Relaxed structures from a DFT study of SiFCH3 adsorbed on Si-terminated tetragonal MoSi2(112)

They can include metastable forms and reference structures, such as a clean host or a free molecule. Learned potentials proposed many of the starting structures, and made any amorphous part.

A slab (CFH3Mo24Si61), relaxed in rev-vdW-DF2 with the first 48 atoms held:
90
Lattice="12.8556 0 0 -3.222 9.6417 0 0 0 25" pbc="T T F"
Si 3.178 3.18 6
Si 9.606 3.18 6
Si -0.039 6.394 6
Si 6.389 6.394 6
Si 3.172 9.608 6
Si 9.6 9.608 6
Si 5.609 2.397 6.673
Si 12.036 2.397 6.673
Si 2.392 5.611 6.673
Si 8.82 5.611 6.673
Si -0.825 8.825 6.673
Si 5.603 8.825 6.673
Mo 1.581 1.583 7.321
Mo 8.009 1.583 7.321
Mo 4.793 4.797 7.321
Mo 11.22 4.797 7.321
Mo 1.576 8.011 7.321
Mo 8.004 8.011 7.321
Si 3.982 0.769 7.968
Si 10.41 0.769 7.968
Si 0.765 3.983 7.968
Si 7.193 3.983 7.968
Si 3.977 7.197 7.968
Si 10.404 7.197 7.968
Si 3.196 3.199 8.641
Si 9.624 3.199 8.641
Si -0.02 6.413 8.641
Si 6.407 6.413 8.641
Si 3.191 9.627 8.641
Si 9.619 9.627 8.641
Mo 5.597 2.385 9.289
Mo 12.024 2.385 9.289
Mo 2.38 5.599 9.289
Mo 8.808 5.599 9.289
Mo -0.836 8.813 9.289
Mo 5.591 8.813 9.289
Si 1.57 1.571 9.937
Si 7.997 1.571 9.937
Si 4.781 4.785 9.937
Si 11.209 4.785 9.937
Si 1.564 7.999 9.937
Si 7.992 7.999 9.937
Si 4 0.787 10.609
Si 10.428 0.787 10.609
Si 0.784 4.001 10.609
Si 7.212 4.001 10.609
Si 3.995 7.215 10.609
Si 10.423 7.215 10.609
Mo 3.204 3.204 11.316
Mo 9.622 3.184 11.255
Mo -0.035 6.407 11.258
Mo 6.398 6.407 11.263
Mo 3.194 9.617 11.276
Mo 9.603 9.62 11.264
Si 8.825 5.615 11.843
Si 5.596 2.405 11.919
Si 12.036 2.395 11.853
Si 2.403 5.606 11.856
Si -0.828 8.826 11.855
Si 5.599 8.822 11.851
Si 1.555 1.57 12.728
Si 8.038 1.583 12.671
Si 4.819 4.812 12.697
Si 11.209 4.791 12.72
Si 1.544 8.011 12.708
Si 8.002 8 12.714
Mo 7.258 4.015 13.14
Mo 4.004 0.782 13.15
Mo 10.441 0.807 13.176
Mo 0.792 4.029 13.162
Mo -2.419 7.239 13.178
Mo 4.013 7.236 13.174
Si 3.089 3.158 13.888
Si 9.618 3.188 13.852
Si -0.089 6.432 13.852
Si 6.404 6.353 13.867
Si 3.164 9.556 13.858
Si 9.587 9.635 13.864
Si -0.814 2.507 14.346
Si 8.873 5.632 14.319
Si 2.244 5.866 14.322
Si 5.79 8.736 14.328
Si -0.862 8.985 14.345
Si 5.975 2.207 14.422
Si 4.412 3.14 15.852
F 4.822 4.566 16.522
H 3.288 1.185 16.901
C 3.504 2.216 17.207
H 2.557 2.725 17.442
H 4.127 2.206 18.114

A slab (CFH3Mo24Si61), relaxed in rev-vdW-DF2 with the first 48 atoms held:
90
Lattice="12.8556 0 0 -3.222 9.6417 0 0 0 25" pbc="T T F"
Si 3.178 3.18 6
Si 9.606 3.18 6
Si -0.039 6.394 6
Si 6.389 6.394 6
Si 3.172 9.608 6
Si 9.6 9.608 6
Si 5.609 2.397 6.673
Si 12.036 2.397 6.673
Si 2.392 5.611 6.673
Si 8.82 5.611 6.673
Si -0.825 8.825 6.673
Si 5.603 8.825 6.673
Mo 1.581 1.583 7.321
Mo 8.009 1.583 7.321
Mo 4.793 4.797 7.321
Mo 11.22 4.797 7.321
Mo 1.576 8.011 7.321
Mo 8.004 8.011 7.321
Si 3.982 0.769 7.968
Si 10.41 0.769 7.968
Si 0.765 3.983 7.968
Si 7.193 3.983 7.968
Si 3.977 7.197 7.968
Si 10.404 7.197 7.968
Si 3.196 3.199 8.641
Si 9.624 3.199 8.641
Si -0.02 6.413 8.641
Si 6.407 6.413 8.641
Si 3.191 9.627 8.641
Si 9.619 9.627 8.641
Mo 5.597 2.385 9.289
Mo 12.024 2.385 9.289
Mo 2.38 5.599 9.289
Mo 8.808 5.599 9.289
Mo -0.836 8.813 9.289
Mo 5.591 8.813 9.289
Si 1.57 1.571 9.937
Si 7.997 1.571 9.937
Si 4.781 4.785 9.937
Si 11.209 4.785 9.937
Si 1.564 7.999 9.937
Si 7.992 7.999 9.937
Si 4 0.787 10.609
Si 10.428 0.787 10.609
Si 0.784 4.001 10.609
Si 7.212 4.001 10.609
Si 3.995 7.215 10.609
Si 10.423 7.215 10.609
Mo 3.192 3.187 11.264
Mo 9.617 3.19 11.274
Mo -0.03 6.4 11.261
Mo 6.4 6.4 11.258
Mo 3.182 9.624 11.264
Mo 9.61 9.615 11.264
Si -0.828 8.827 11.848
Si 5.62 2.401 11.911
Si 12.034 2.398 11.852
Si 2.399 5.613 11.851
Si 8.8 5.627 11.85
Si 5.6 8.835 11.855
Si 1.591 1.566 12.726
Si 7.997 1.577 12.743
Si -1.594 4.785 12.681
Si 4.803 4.773 12.741
Si 1.584 7.991 12.73
Si 8.021 7.995 12.727
Mo 4.005 0.796 13.153
Mo 10.452 0.803 13.172
Mo 0.81 4.024 13.174
Mo 7.254 4.047 13.224
Mo 4.018 7.234 13.17
Mo -2.393 7.25 13.174
Si 6.436 6.368 13.833
Si 3.227 9.56 13.847
Si 9.649 3.095 13.871
Si 3.225 3.155 13.857
Si 0.01 6.367 13.859
Si 9.638 9.566 13.864
Si -0.548 2.267 14.326
Si 9.223 5.422 14.281
Si 2.589 5.537 14.336
Si -0.59 8.735 14.331
Si 5.867 8.691 14.346
Si 5.724 2.136 14.492
Si 6.817 3.722 15.733
H 4.917 5.17 16.41
F 8.03 3.121 16.649
C 5.835 4.808 16.898
H 6.436 5.681 17.199
H 5.562 4.246 17.803

A slab (CFH3Mo24Si61), relaxed in rev-vdW-DF2 with the first 48 atoms held:
90
Lattice="12.8556 0 0 -3.222 9.6417 0 0 0 25" pbc="T T F"
Si 3.178 3.18 6
Si 9.606 3.18 6
Si -0.039 6.394 6
Si 6.389 6.394 6
Si 3.172 9.608 6
Si 9.6 9.608 6
Si 5.609 2.397 6.673
Si 12.036 2.397 6.673
Si 2.392 5.611 6.673
Si 8.82 5.611 6.673
Si -0.825 8.825 6.673
Si 5.603 8.825 6.673
Mo 1.581 1.583 7.321
Mo 8.009 1.583 7.321
Mo 4.793 4.797 7.321
Mo 11.22 4.797 7.321
Mo 1.576 8.011 7.321
Mo 8.004 8.011 7.321
Si 3.982 0.769 7.968
Si 10.41 0.769 7.968
Si 0.765 3.983 7.968
Si 7.193 3.983 7.968
Si 3.977 7.197 7.968
Si 10.404 7.197 7.968
Si 3.196 3.199 8.641
Si 9.624 3.199 8.641
Si -0.02 6.413 8.641
Si 6.407 6.413 8.641
Si 3.191 9.627 8.641
Si 9.619 9.627 8.641
Mo 5.597 2.385 9.289
Mo 12.024 2.385 9.289
Mo 2.38 5.599 9.289
Mo 8.808 5.599 9.289
Mo -0.836 8.813 9.289
Mo 5.591 8.813 9.289
Si 1.57 1.571 9.937
Si 7.997 1.571 9.937
Si 4.781 4.785 9.937
Si 11.209 4.785 9.937
Si 1.564 7.999 9.937
Si 7.992 7.999 9.937
Si 4 0.787 10.609
Si 10.428 0.787 10.609
Si 0.784 4.001 10.609
Si 7.212 4.001 10.609
Si 3.995 7.215 10.609
Si 10.423 7.215 10.609
Mo 3.19 3.191 11.273
Mo 9.619 3.187 11.264
Mo -0.028 6.399 11.259
Mo 6.399 6.4 11.261
Mo 3.181 9.615 11.264
Mo 9.609 9.624 11.264
Si 5.6 8.827 11.848
Si 5.606 2.398 11.854
Si 12.048 2.402 11.91
Si 2.373 5.626 11.852
Si 8.826 5.614 11.851
Si -0.827 8.834 11.855
Si 1.571 1.574 12.743
Si 8.018 1.565 12.724
Si 4.835 4.789 12.681
Si 11.234 4.771 12.739
Si 1.591 7.993 12.73
Si 8.014 7.992 12.732
Mo 4.024 0.803 13.173
Mo 10.431 0.796 13.153
Mo 0.829 4.043 13.223
Mo 7.239 4.024 13.175
Mo -2.409 7.235 13.169
Mo 4.034 7.25 13.174
Si 0 6.365 13.84
Si 3.226 3.105 13.858
Si 9.65 3.154 13.855
Si 6.44 6.364 13.861
Si 3.211 9.565 13.863
Si 9.654 9.57 13.85
Si 5.884 2.264 14.329
Si 2.782 5.432 14.288
Si 9.037 5.528 14.336
Si -0.563 8.691 14.345
Si 5.844 8.728 14.329
Si 12.113 2.161 14.492
Si 0.454 3.667 15.735
H 2.169 2.088 16.587
F -0.455 4.741 16.561
C 1.652 2.969 16.998
H 2.409 3.715 17.285
H 1.103 2.668 17.902

A slab (CFH3Mo24Si61), relaxed in rev-vdW-DF2 with the first 48 atoms held:
90
Lattice="12.8556 0 0 -3.222 9.6417 0 0 0 25" pbc="T T F"
Si 3.178 3.18 6
Si 9.606 3.18 6
Si -0.039 6.394 6
Si 6.389 6.394 6
Si 3.172 9.608 6
Si 9.6 9.608 6
Si 5.609 2.397 6.673
Si 12.036 2.397 6.673
Si 2.392 5.611 6.673
Si 8.82 5.611 6.673
Si -0.825 8.825 6.673
Si 5.603 8.825 6.673
Mo 1.581 1.583 7.321
Mo 8.009 1.583 7.321
Mo 4.793 4.797 7.321
Mo 11.22 4.797 7.321
Mo 1.576 8.011 7.321
Mo 8.004 8.011 7.321
Si 3.982 0.769 7.968
Si 10.41 0.769 7.968
Si 0.765 3.983 7.968
Si 7.193 3.983 7.968
Si 3.977 7.197 7.968
Si 10.404 7.197 7.968
Si 3.196 3.199 8.641
Si 9.624 3.199 8.641
Si -0.02 6.413 8.641
Si 6.407 6.413 8.641
Si 3.191 9.627 8.641
Si 9.619 9.627 8.641
Mo 5.597 2.385 9.289
Mo 12.024 2.385 9.289
Mo 2.38 5.599 9.289
Mo 8.808 5.599 9.289
Mo -0.836 8.813 9.289
Mo 5.591 8.813 9.289
Si 1.57 1.571 9.937
Si 7.997 1.571 9.937
Si 4.781 4.785 9.937
Si 11.209 4.785 9.937
Si 1.564 7.999 9.937
Si 7.992 7.999 9.937
Si 4 0.787 10.609
Si 10.428 0.787 10.609
Si 0.784 4.001 10.609
Si 7.212 4.001 10.609
Si 3.995 7.215 10.609
Si 10.423 7.215 10.609
Mo 3.187 3.196 11.264
Mo 9.615 3.187 11.264
Mo -0.025 6.401 11.264
Mo 6.401 6.404 11.273
Mo 3.184 9.613 11.259
Mo 9.61 9.614 11.261
Si 12.033 2.399 11.848
Si 5.606 2.406 11.855
Si 2.404 5.616 11.91
Si 8.818 5.612 11.854
Si -0.818 8.828 11.851
Si 5.585 8.84 11.852
Si 1.591 1.564 12.732
Si 8.025 1.565 12.73
Si 4.782 4.788 12.743
Si 11.229 4.778 12.724
Si 1.59 7.985 12.74
Si 8.046 8.003 12.681
Mo 4.024 0.807 13.169
Mo 10.467 0.823 13.174
Mo 0.787 4.009 13.152
Mo 7.236 4.017 13.173
Mo -2.405 7.238 13.175
Mo 4.04 7.257 13.223
Si 3.211 9.579 13.84
Si 3.232 3.143 13.85
Si 9.644 3.137 13.863
Si 6.438 6.318 13.858
Si 0.006 6.368 13.855
Si 9.651 9.578 13.861
Si -0.579 2.301 14.33
Si 5.871 2.263 14.345
Si 9.096 5.477 14.329
Si 5.995 8.645 14.288
Si -0.608 8.742 14.336
Si 2.468 5.376 14.492
Si 3.666 6.882 15.735
H 5.384 5.306 16.582
F 2.757 7.956 16.56
C 4.866 6.185 16.996
H 5.622 6.932 17.282
H 4.32 5.881 17.901

A slab (CFH3Mo24Si61), relaxed in rev-vdW-DF2 with the first 48 atoms held:
90
Lattice="12.8556 0 0 -3.222 9.6417 0 0 0 25" pbc="T T F"
Si 3.178 3.18 6
Si 9.606 3.18 6
Si -0.039 6.394 6
Si 6.389 6.394 6
Si 3.172 9.608 6
Si 9.6 9.608 6
Si 5.609 2.397 6.673
Si 12.036 2.397 6.673
Si 2.392 5.611 6.673
Si 8.82 5.611 6.673
Si -0.825 8.825 6.673
Si 5.603 8.825 6.673
Mo 1.581 1.583 7.321
Mo 8.009 1.583 7.321
Mo 4.793 4.797 7.321
Mo 11.22 4.797 7.321
Mo 1.576 8.011 7.321
Mo 8.004 8.011 7.321
Si 3.982 0.769 7.968
Si 10.41 0.769 7.968
Si 0.765 3.983 7.968
Si 7.193 3.983 7.968
Si 3.977 7.197 7.968
Si 10.404 7.197 7.968
Si 3.196 3.199 8.641
Si 9.624 3.199 8.641
Si -0.02 6.413 8.641
Si 6.407 6.413 8.641
Si 3.191 9.627 8.641
Si 9.619 9.627 8.641
Mo 5.597 2.385 9.289
Mo 12.024 2.385 9.289
Mo 2.38 5.599 9.289
Mo 8.808 5.599 9.289
Mo -0.836 8.813 9.289
Mo 5.591 8.813 9.289
Si 1.57 1.571 9.937
Si 7.997 1.571 9.937
Si 4.781 4.785 9.937
Si 11.209 4.785 9.937
Si 1.564 7.999 9.937
Si 7.992 7.999 9.937
Si 4 0.787 10.609
Si 10.428 0.787 10.609
Si 0.784 4.001 10.609
Si 7.212 4.001 10.609
Si 3.995 7.215 10.609
Si 10.423 7.215 10.609
Mo 3.19 3.196 11.268
Mo 9.616 3.189 11.266
Mo -0.033 6.402 11.261
Mo 6.394 6.407 11.267
Mo 3.188 9.605 11.259
Mo 9.616 9.616 11.258
Si 12.041 2.403 11.844
Si 2.376 5.631 11.823
Si 5.612 2.397 11.854
Si 8.818 5.611 11.85
Si -0.826 8.832 11.851
Si 5.598 8.819 11.94
Si 1.584 1.566 12.739
Si 8.032 1.559 12.721
Si 4.819 4.775 12.713
Si 11.226 4.776 12.734
Si 1.571 7.996 12.741
Si 8.036 8.026 12.658
Mo 4.023 0.805 13.163
Mo 10.466 0.801 13.165
Mo 0.8 4.024 13.177
Mo 7.242 4.021 13.174
Mo -2.419 7.237 13.17
Mo 4.005 7.233 13.236
Si 6.44 6.365 13.822
Si 3.2 9.581 13.832
Si 3.242 3.114 13.867
Si 9.639 3.118 13.873
Si -0.008 6.375 13.859
Si 9.64 9.574 13.865
Si 2.645 5.428 14.247
Si -0.635 2.306 14.303
Si 5.879 2.265 14.339
Si 9.083 5.474 14.322
Si -0.628 8.747 14.335
Si 6.068 8.676 14.585
Si 4.441 7.501 15.777
H 5.778 5.514 16.547
F 3.336 8.335 16.647
C 5.027 6.185 16.988
H 4.168 5.576 17.309
H 5.457 6.665 17.88
